Relaxed surfaces of RuO2 (Pa-3)

Miller indices refer to the conventional cell with roughly a = 4.8 Å. A slab's termination, or an adsorbate's site, needn't be the most stable one. Unless it was free, the lattice is the bulk crystal's, which may come from another functional.

A (111) slab with S added as an adsorbate (24 O, 12 Ru and 1 S atoms), relaxed in RPBE with the first 20 atoms held:
37
Lattice="6.9421 0 0 3.471 6.012 0 0 0 22.072" pbc="T T F"
O 4.442 0.537 6.054
O 1.715 1.897 6.054
O 4.256 3.579 6.054
O 0 0 6.788
Ru 3.471 2.004 6.854
O 6.942 4.008 6.922
Ru 7.02 1.984 7.006
Ru 5.15 4.953 7.006
Ru 8.656 5.087 7.006
O 2.738 0.379 7.96
O 5.244 2.182 7.96
O 2.43 3.451 7.96
O 7.653 1.611 8.798
O 4.511 4.591 8.798
O 8.663 5.822 8.798
O 6.942 4.008 9.64
Ru 0 0 9.786
Ru 3.471 0 9.786
Ru 1.736 3.006 9.786
Ru 5.207 3.006 9.786
O 3.473 2.004 9.94
O 1.723 0.185 10.788
O 5.901 1.416 10.784
O 2.751 4.409 10.766
O 7.978 2.587 11.608
O 7.693 5.581 11.632
O 5.235 3.804 11.657
Ru 1.667 1.021 12.56
Ru 5.171 1.002 12.551
O 3.431 1.933 12.675
Ru 3.494 4.031 12.693
Ru 7.098 3.969 12.667
O 6.899 0.08 12.839
O 8.75 4.101 13.593
O 5.915 5.213 13.943
O 5.94 2.684 13.958
S 4.956 3.954 14.424

A (111) slab (24 O and 12 Ru atoms), relaxed in RPBE with the first 20 atoms held:
36
Lattice="6.9421 0 0 3.471 6.012 0 0 0 22.072" pbc="T T F"
O 4.442 0.537 6.054
O 1.715 1.897 6.054
O 4.256 3.579 6.054
O 0 0 6.788
Ru 3.471 2.004 6.854
O 6.942 4.008 6.922
Ru 7.02 1.984 7.006
Ru 5.15 4.953 7.006
Ru 8.656 5.087 7.006
O 2.738 0.379 7.96
O 5.244 2.182 7.96
O 2.43 3.451 7.96
O 7.653 1.611 8.798
O 4.511 4.591 8.798
O 8.663 5.822 8.798
O 6.942 4.008 9.64
Ru 0 0 9.786
Ru 3.471 0 9.786
Ru 1.736 3.006 9.786
Ru 5.207 3.006 9.786
O 3.471 2.004 9.932
O 1.751 0.189 10.775
O 5.902 1.421 10.775
O 2.76 4.401 10.775
O 7.983 2.561 11.612
O 5.169 3.83 11.613
O 7.674 5.633 11.612
Ru 1.757 0.923 12.566
Ru 5.263 1.06 12.566
Ru 3.392 4.028 12.567
O 3.471 2.004 12.65
Ru 6.942 4.007 12.717
O 0 0 12.782
O 6.157 2.434 13.52
O 8.698 4.115 13.519
O 5.972 5.475 13.52

A (111) slab with N added as an adsorbate (1 N, 24 O and 12 Ru atoms), relaxed in RPBE with the first 20 atoms held:
37
Lattice="6.9421 0 0 3.471 6.012 0 0 0 22.072" pbc="T T F"
O 4.442 0.537 6.054
O 1.715 1.897 6.054
O 4.256 3.579 6.054
O 0 0 6.788
Ru 3.471 2.004 6.854
O 6.942 4.008 6.922
Ru 7.02 1.984 7.006
Ru 5.15 4.953 7.006
Ru 8.656 5.087 7.006
O 2.738 0.379 7.96
O 5.244 2.182 7.96
O 2.43 3.451 7.96
O 7.653 1.611 8.798
O 4.511 4.591 8.798
O 8.663 5.822 8.798
O 6.942 4.008 9.64
Ru 0 0 9.786
Ru 3.471 0 9.786
Ru 1.736 3.006 9.786
Ru 5.207 3.006 9.786
O 3.465 2.003 9.934
O 5.907 1.406 10.713
O 1.746 0.184 10.775
O 2.753 4.409 10.774
O 7.945 2.547 11.591
O 5.161 3.805 11.616
O 7.649 5.62 11.662
Ru 1.713 0.911 12.562
Ru 3.37 4.023 12.565
O 3.392 2.02 12.666
Ru 6.901 3.989 12.693
O 3.471 5.999 12.795
Ru 5.151 1.011 12.925
O 8.679 4.047 13.501
O 5.913 5.444 13.512
O 6.198 2.532 13.665
N 4.764 0.35 14.356

A (111) slab with N added as an adsorbate (1 N, 24 O and 12 Ru atoms), relaxed in RPBE with the first 20 atoms held:
37
Lattice="6.9421 0 0 3.471 6.012 0 0 0 22.072" pbc="T T F"
O 4.442 0.537 6.054
O 1.715 1.897 6.054
O 4.256 3.579 6.054
O 0 0 6.788
Ru 3.471 2.004 6.854
O 6.942 4.008 6.922
Ru 7.02 1.984 7.006
Ru 5.15 4.953 7.006
Ru 8.656 5.087 7.006
O 2.738 0.379 7.96
O 5.244 2.182 7.96
O 2.43 3.451 7.96
O 7.653 1.611 8.798
O 4.511 4.591 8.798
O 8.663 5.822 8.798
O 6.942 4.008 9.64
Ru 0 0 9.786
Ru 3.471 0 9.786
Ru 1.736 3.006 9.786
Ru 5.207 3.006 9.786
O 3.475 2.002 9.94
O 1.738 0.17 10.734
O 5.885 1.405 10.774
O 2.773 4.41 10.822
O 7.946 2.574 11.575
O 5.236 3.814 11.669
O 7.588 5.617 11.698
Ru 1.716 1.048 12.457
Ru 5.256 1.014 12.57
O 6.979 0.075 12.744
O 3.428 1.97 12.73
Ru 7.008 3.836 12.707
Ru 3.447 4.02 12.727
O 6.162 2.342 13.565
O 8.649 4.096 13.615
N 4.571 4.293 14.129
O 5.632 4.9 14.219

A (111) slab with O added as an adsorbate (25 O and 12 Ru atoms), relaxed in RPBE with the first 20 atoms held:
37
Lattice="6.9421 0 0 3.471 6.012 0 0 0 22.072" pbc="T T F"
O 4.442 0.537 6.054
O 1.715 1.897 6.054
O 4.256 3.579 6.054
O 0 0 6.788
Ru 3.471 2.004 6.854
O 6.942 4.008 6.922
Ru 7.02 1.984 7.006
Ru 5.15 4.953 7.006
Ru 8.656 5.087 7.006
O 2.738 0.379 7.96
O 5.244 2.182 7.96
O 2.43 3.451 7.96
O 7.653 1.611 8.798
O 4.511 4.591 8.798
O 8.663 5.822 8.798
O 6.942 4.008 9.64
Ru 0 0 9.786
Ru 3.471 0 9.786
Ru 1.736 3.006 9.786
Ru 5.207 3.006 9.786
O 3.468 2.005 9.93
O 1.753 0.183 10.766
O 5.892 1.4 10.772
O 2.755 4.409 10.769
O 7.979 2.541 11.58
O 5.157 3.829 11.592
O 7.666 5.62 11.653
Ru 1.746 0.913 12.551
O 3.449 2.006 12.626
Ru 3.387 4.03 12.556
Ru 6.933 4.009 12.683
O 0.001 0.002 12.793
Ru 5.189 1.014 12.843
O 6.191 2.499 13.53
O 8.694 4.022 13.487
O 5.913 5.428 13.496
O 4.756 0.368 14.369

A (111) slab with H added as an adsorbate (1 H, 32 O and 16 Ru atoms, net moment 0.4 μB), relaxed in r2SCAN with the first 24 atoms held:
49
Lattice="6.8505 0 0 -3.4194 5.9419 0 0 0 24.7893" pbc="T T F"
O 4.196 3.538 6.038
O 4.381 0.553 6.052
O 1.692 1.889 6.06
O 0.005 0.005 6.791
Ru 3.427 1.991 6.862
O -0.013 3.985 6.938
Ru 0.063 1.972 6.995
Ru -1.765 4.916 7.006
Ru 1.695 5.034 6.999
O 5.159 2.162 7.938
O 2.398 3.433 7.941
O 2.696 0.398 7.953
O 0.686 1.61 8.764
O -2.4 4.549 8.772
O 1.704 5.766 8.773
O -0.005 3.978 9.589
Ru -0.01 0.016 9.745
Ru 3.388 0.025 9.74
Ru 1.717 3.01 9.741
Ru 5.138 2.966 9.743
O 3.412 2.005 9.882
O 1.687 0.221 10.726
O 5.808 1.402 10.729
O 2.739 4.383 10.733
O 1.023 2.598 11.568
O -1.709 3.781 11.56
O 0.668 5.563 11.558
O 3.415 1.995 12.4
Ru -0.01 3.987 12.547
Ru 3.435 3.979 12.528
Ru 1.695 1.032 12.558
Ru 5.111 0.994 12.552
O 6.834 0.026 12.7
O -0.694 2.389 13.531
O 1.7 4.177 13.516
O -1.032 5.39 13.525
O 4.152 3.581 14.309
O 4.419 0.591 14.364
O 1.701 1.829 14.391
Ru -0.074 2.016 15.302
Ru 1.715 4.919 15.281
Ru -1.715 4.956 15.256
O 3.429 5.935 15.33
Ru 3.445 2.09 15.398
O -0.034 3.998 15.527
O 5.168 2.093 16.275
O 2.488 3.49 16.259
O 2.56 0.525 16.424
H 3.045 0.224 17.201

A (111) slab with S added as an adsorbate (32 O, 16 Ru and 1 S atoms, net moment 0.1 μB), relaxed in r2SCAN with the first 24 atoms held:
49
Lattice="6.8505 0 0 -3.4194 5.9419 0 0 0 24.7893" pbc="T T F"
O 4.196 3.538 6.038
O 4.381 0.553 6.052
O 1.692 1.889 6.06
O 0.005 0.005 6.791
Ru 3.427 1.991 6.862
O -0.013 3.985 6.938
Ru 0.063 1.972 6.995
Ru -1.765 4.916 7.006
Ru 1.695 5.034 6.999
O 5.159 2.162 7.938
O 2.398 3.433 7.941
O 2.696 0.398 7.953
O 0.686 1.61 8.764
O -2.4 4.549 8.772
O 1.704 5.766 8.773
O -0.005 3.978 9.589
Ru -0.01 0.016 9.745
Ru 3.388 0.025 9.74
Ru 1.717 3.01 9.741
Ru 5.138 2.966 9.743
O 3.412 2.005 9.882
O 1.687 0.221 10.726
O 5.808 1.402 10.729
O 2.739 4.383 10.733
O 1.021 2.595 11.563
O -1.712 3.786 11.551
O 0.664 5.56 11.563
O 3.413 1.998 12.401
Ru 5.12 1.006 12.547
Ru -0.025 3.963 12.543
Ru 3.435 3.981 12.529
Ru 1.693 1.031 12.558
O -0.014 0.03 12.692
O -0.709 2.395 13.5
O 1.696 4.168 13.516
O -1.038 5.383 13.522
O 4.194 3.56 14.295
O 4.414 0.578 14.357
O 1.717 1.827 14.393
O 3.434 5.878 15.237
Ru -1.712 4.937 15.26
Ru 1.714 4.91 15.28
Ru -0.007 1.957 15.437
Ru 3.48 2.082 15.387
O -0.016 3.981 15.57
O 2.549 3.526 16.246
O 5.124 2.077 16.267
O 2.417 0.638 16.563
S 1.158 1.435 17.276

A (111) slab (32 O and 16 Ru atoms, net moment 0.9 μB), relaxed in r2SCAN with the first 24 atoms held:
48
Lattice="6.8505 0 0 -3.4194 5.9419 0 0 0 24.7893" pbc="T T F"
O 4.196 3.538 6.038
O 4.381 0.553 6.052
O 1.692 1.889 6.06
O 0.005 0.005 6.791
Ru 3.427 1.991 6.862
O -0.013 3.985 6.938
Ru 0.063 1.972 6.995
Ru -1.765 4.916 7.006
Ru 1.695 5.034 6.999
O 5.159 2.162 7.938
O 2.398 3.433 7.941
O 2.696 0.398 7.953
O 0.686 1.61 8.764
O -2.4 4.549 8.772
O 1.704 5.766 8.773
O -0.005 3.978 9.589
Ru -0.01 0.016 9.745
Ru 3.388 0.025 9.74
Ru 1.717 3.01 9.741
Ru 5.138 2.966 9.743
O 3.412 2.005 9.882
O 1.687 0.221 10.726
O 5.808 1.402 10.729
O 2.739 4.383 10.733
O 1.02 2.6 11.561
O -1.71 3.782 11.563
O 0.669 5.561 11.556
O 3.415 1.998 12.407
Ru 1.69 1.036 12.546
Ru 5.111 0.992 12.548
Ru -0.012 3.986 12.544
Ru 3.44 3.977 12.549
O 6.834 0.024 12.701
O -0.709 2.393 13.525
O 1.706 4.177 13.517
O -1.042 5.395 13.518
O 4.43 0.569 14.349
O 4.132 3.603 14.336
O 1.669 1.84 14.352
Ru -0.085 2.03 15.294
Ru 1.714 4.909 15.289
Ru -1.677 5.026 15.285
O -0.009 0.016 15.35
Ru 3.403 2.011 15.427
O -0.027 3.998 15.498
O 5.137 2.111 16.23
O 2.447 3.448 16.238
O 2.632 0.463 16.251

A (111) slab with N added as an adsorbate (1 N, 32 O and 16 Ru atoms, net moment 2 μB), relaxed in r2SCAN with the first 24 atoms held:
49
Lattice="6.8505 0 0 -3.4194 5.9419 0 0 0 24.7893" pbc="T T F"
O 4.196 3.538 6.038
O 4.381 0.553 6.052
O 1.692 1.889 6.06
O 0.005 0.005 6.791
Ru 3.427 1.991 6.862
O -0.013 3.985 6.938
Ru 0.063 1.972 6.995
Ru -1.765 4.916 7.006
Ru 1.695 5.034 6.999
O 5.159 2.162 7.938
O 2.398 3.433 7.941
O 2.696 0.398 7.953
O 0.686 1.61 8.764
O -2.4 4.549 8.772
O 1.704 5.766 8.773
O -0.005 3.978 9.589
Ru -0.01 0.016 9.745
Ru 3.388 0.025 9.74
Ru 1.717 3.01 9.741
Ru 5.138 2.966 9.743
O 3.412 2.005 9.882
O 1.687 0.221 10.726
O 5.808 1.402 10.729
O 2.739 4.383 10.733
O 1.015 2.593 11.551
O -1.709 3.779 11.573
O 0.682 5.568 11.55
O 3.421 1.993 12.412
Ru 1.698 1.04 12.545
Ru 0.024 3.985 12.537
Ru 5.123 0.988 12.561
Ru 3.411 3.985 12.553
O -0.013 0.035 12.706
O -0.697 2.401 13.531
O 1.704 4.181 13.461
O -1.014 5.401 13.51
O 1.692 1.875 14.334
O 4.114 3.631 14.34
O 4.455 0.593 14.4
Ru -0.062 2.074 15.292
Ru -1.655 5.054 15.276
O 0.047 0.079 15.376
Ru 3.414 2.058 15.412
O -0.018 4.017 15.509
Ru 1.735 5.037 15.63
O 2.591 0.513 16.237
O 5.15 2.19 16.223
O 2.503 3.37 16.359
N 1.376 5.698 17.041

A (111) slab with N added as an adsorbate (1 N, 32 O and 16 Ru atoms, net moment 0.7 μB), relaxed in r2SCAN with the first 24 atoms held:
49
Lattice="6.8505 0 0 -3.4194 5.9419 0 0 0 24.7893" pbc="T T F"
O 4.196 3.538 6.038
O 4.381 0.553 6.052
O 1.692 1.889 6.06
O 0.005 0.005 6.791
Ru 3.427 1.991 6.862
O -0.013 3.985 6.938
Ru 0.063 1.972 6.995
Ru -1.765 4.916 7.006
Ru 1.695 5.034 6.999
O 5.159 2.162 7.938
O 2.398 3.433 7.941
O 2.696 0.398 7.953
O 0.686 1.61 8.764
O -2.4 4.549 8.772
O 1.704 5.766 8.773
O -0.005 3.978 9.589
Ru -0.01 0.016 9.745
Ru 3.388 0.025 9.74
Ru 1.717 3.01 9.741
Ru 5.138 2.966 9.743
O 3.412 2.005 9.882
O 1.687 0.221 10.726
O 5.808 1.402 10.729
O 2.739 4.383 10.733
O 1.027 2.598 11.572
O -1.712 3.776 11.554
O 0.673 5.557 11.557
O 3.413 1.996 12.392
Ru -0.005 3.981 12.541
Ru 3.429 3.994 12.517
Ru 1.702 1.026 12.556
Ru 5.108 0.989 12.551
O -0.015 0.031 12.706
O -0.695 2.376 13.517
O -1.022 5.379 13.491
O 1.693 4.196 13.555
O 4.134 3.594 14.299
O 4.412 0.628 14.367
O 1.727 1.776 14.415
Ru -1.721 4.93 15.227
Ru -0.062 2.008 15.281
Ru 3.502 2.142 15.381
Ru 1.701 4.937 15.416
O -3.407 5.932 15.425
O -0.075 3.944 15.452
O 5.195 2.146 16.261
O 2.488 3.426 16.308
O 3.136 0.365 16.697
N 0.839 5.797 16.722

A (111) slab with O added as an adsorbate (33 O and 16 Ru atoms, net moment 0.2 μB), relaxed in r2SCAN with the first 24 atoms held:
49
Lattice="6.8505 0 0 -3.4194 5.9419 0 0 0 24.7893" pbc="T T F"
O 4.196 3.538 6.038
O 4.381 0.553 6.052
O 1.692 1.889 6.06
O 0.005 0.005 6.791
Ru 3.427 1.991 6.862
O -0.013 3.985 6.938
Ru 0.063 1.972 6.995
Ru -1.765 4.916 7.006
Ru 1.695 5.034 6.999
O 5.159 2.162 7.938
O 2.398 3.433 7.941
O 2.696 0.398 7.953
O 0.686 1.61 8.764
O -2.4 4.549 8.772
O 1.704 5.766 8.773
O -0.005 3.978 9.589
Ru -0.01 0.016 9.745
Ru 3.388 0.025 9.74
Ru 1.717 3.01 9.741
Ru 5.138 2.966 9.743
O 3.412 2.005 9.882
O 1.687 0.221 10.726
O 5.808 1.402 10.729
O 2.739 4.383 10.733
O 1.018 2.598 11.555
O -1.709 3.781 11.573
O 0.679 5.564 11.552
O 3.419 1.994 12.41
Ru 1.694 1.04 12.542
Ru 0.022 3.986 12.543
Ru 3.419 3.984 12.549
Ru 5.118 0.989 12.559
O -0.015 0.031 12.702
O -0.7 2.399 13.525
O 1.711 4.183 13.496
O -1.021 5.401 13.509
O 1.675 1.864 14.324
O 4.128 3.625 14.325
O 4.45 0.575 14.395
Ru -0.078 2.06 15.292
Ru -1.67 5.057 15.275
O 0.028 0.061 15.353
Ru 3.409 2.032 15.403
O -0.029 4.022 15.514
Ru 1.719 4.981 15.525
O 2.562 0.526 16.221
O 5.142 2.201 16.195
O 2.484 3.399 16.258
O 1.459 5.682 17.075

A (111) slab with CO added as an adsorbate (1 C, 33 O and 16 Ru atoms, net moment 1.8 μB), relaxed in r2SCAN with the first 24 atoms held:
50
Lattice="6.8505 0 0 -3.4194 5.9419 0 0 0 24.7893" pbc="T T F"
O 4.196 3.538 6.038
O 4.381 0.553 6.052
O 1.692 1.889 6.06
O 0.005 0.005 6.791
Ru 3.427 1.991 6.862
O -0.013 3.985 6.938
Ru 0.063 1.972 6.995
Ru -1.765 4.916 7.006
Ru 1.695 5.034 6.999
O 5.159 2.162 7.938
O 2.398 3.433 7.941
O 2.696 0.398 7.953
O 0.686 1.61 8.764
O -2.4 4.549 8.772
O 1.704 5.766 8.773
O -0.005 3.978 9.589
Ru -0.01 0.016 9.745
Ru 3.388 0.025 9.74
Ru 1.717 3.01 9.741
Ru 5.138 2.966 9.743
O 3.412 2.005 9.882
O 1.687 0.221 10.726
O 5.808 1.402 10.729
O 2.739 4.383 10.733
O 1.018 2.598 11.555
O -1.705 3.781 11.574
O 0.677 5.564 11.554
O 3.416 1.995 12.41
Ru 1.694 1.04 12.546
Ru 0.015 3.986 12.541
Ru 3.42 3.982 12.548
Ru 5.114 0.987 12.561
O -0.018 0.031 12.706
O -0.705 2.4 13.527
O 1.72 4.178 13.488
O -1.026 5.402 13.512
O 1.677 1.869 14.337
O 4.121 3.622 14.336
O 4.443 0.582 14.383
Ru -0.075 2.06 15.289
Ru -1.684 5.055 15.275
O 0.032 0.067 15.353
Ru 3.401 2.043 15.419
Ru 1.712 4.96 15.441
O -0.045 4.015 15.506
O 2.589 0.505 16.246
O 5.141 2.161 16.225
O 2.481 3.396 16.299
C 1.476 5.604 17.203
O 1.373 5.854 18.308
